Relaxed point defects in ZnLi2ZrO4 (I-4m2)

Each is one defect in a periodic cell, named by the atoms that it adds and removes. Nearby atoms may have rearranged, and its site needn't be the most stable one. Unless it was free, the lattice is the bulk crystal's, which may come from another functional.

One O vacancy (Li24O47Zn12Zr12), relaxed in r2SCAN:
95
Lattice="6.3297 6.3297 4.4577 6.3297 -6.3297 -4.4577 8.4395 -8.4395 -17.8309" pbc="T T T"
O 12.676 -12.672 -20.106
Zr 14.775 -12.669 -19.867
O 12.686 -10.57 -17.674
Li 14.776 -10.498 -17.713
Li 10.543 -8.397 -16.02
O 8.451 -8.369 -15.881
O 12.668 -8.445 -15.664
O 16.861 -8.442 -15.691
O 10.546 -10.515 -15.637
Zr 12.641 -10.541 -15.614
O 10.534 -6.342 -15.629
Zr 12.673 -6.345 -15.619
Zr 16.858 -6.35 -15.633
O 14.771 -6.373 -15.549
Li 14.765 -8.444 -15.363
O 12.638 -6.352 -13.561
O 16.906 -6.355 -13.58
Zn 10.488 -10.48 -13.414
Li 12.609 -8.412 -13.424
O 8.44 -6.329 -13.449
Li 12.646 -4.234 -13.412
Li 16.893 -4.244 -13.423
Zn 14.761 -6.365 -13.347
Zn 10.623 -6.329 -13.331
Zn 18.924 -6.327 -13.345
O 14.778 -4.358 -13.306
O 10.544 -8.39 -13.166
O 10.521 -4.261 -13.193
Li 12.674 -2.072 -11.542
Zr 14.77 -4.145 -11.299
O 12.671 -4.151 -11.177
O 8.437 -8.438 -11.095
Zr 10.552 -8.435 -11.101
O 10.573 -6.328 -11.093
O 14.765 -6.327 -11.136
O 8.438 -4.208 -11.078
Zr 10.579 -4.21 -11.126
Li 8.428 -6.324 -10.965
Li 12.689 -6.339 -10.811
O 14.805 -4.135 -9.187
O 6.289 -4.199 -9.06
O 10.553 -4.164 -9.05
Li 10.577 -6.325 -8.952
Zn 12.741 -4.13 -8.962
O 12.686 -6.162 -8.87
Zn 8.452 -4.213 -8.939
Li 10.584 -2.08 -8.912
O 8.419 -6.334 -8.815
O 8.414 -2.094 -8.786
O 12.696 -2.074 -8.76
Li 14.793 -2.149 -8.773
Li 6.321 -4.223 -7.119
Li 10.579 -4.232 -6.981
O 8.475 -4.226 -6.808
Zr 8.451 -6.347 -6.72
O 12.671 -4.23 -6.743
Zr 8.446 -2.089 -6.685
O 10.547 -2.105 -6.683
Zr 12.651 -2.133 -6.695
O 12.644 0.006 -6.694
O 6.329 -6.268 -6.615
O 6.335 -2.187 -6.578
Li 10.536 0.014 -6.463
Zn 6.317 -5.555 -4.604
Li 8.726 -4.249 -4.584
Zn 6.353 -2.928 -4.58
O 4.194 -2.205 -4.581
O 8.474 -2.232 -4.624
O 12.647 -2.092 -4.633
Zn 10.604 -2.145 -4.472
Zn 14.7 -2.118 -4.457
Li 12.642 -0.018 -4.529
Li 8.44 0.102 -4.542
O 10.545 -0.002 -4.36
Li 4.248 -2.164 -2.596
Li 8.419 -2.166 -2.617
O 6.341 -2.192 -2.495
Zr 6.337 -0.071 -2.415
O 10.561 -2.114 -2.29
O 4.229 -0.041 -2.32
O 8.436 -0.037 -2.278
Zr 10.535 -0.012 -2.274
O 10.505 2.105 -2.311
Li 8.403 2.091 -2.053
O 6.331 -0.066 -0.297
O 2.175 0.059 -0.198
O 10.503 0.054 -0.191
Zn 8.363 -0.068 -0.067
Zn 4.308 -0.033 -0.087
Li 6.309 2.035 -0.091
Li 10.302 2.086 -0.056
O 4.289 2.08 0.136
O 8.377 2.089 0.092
O 8.419 4.213 2.165
Li 6.326 4.237 2.547
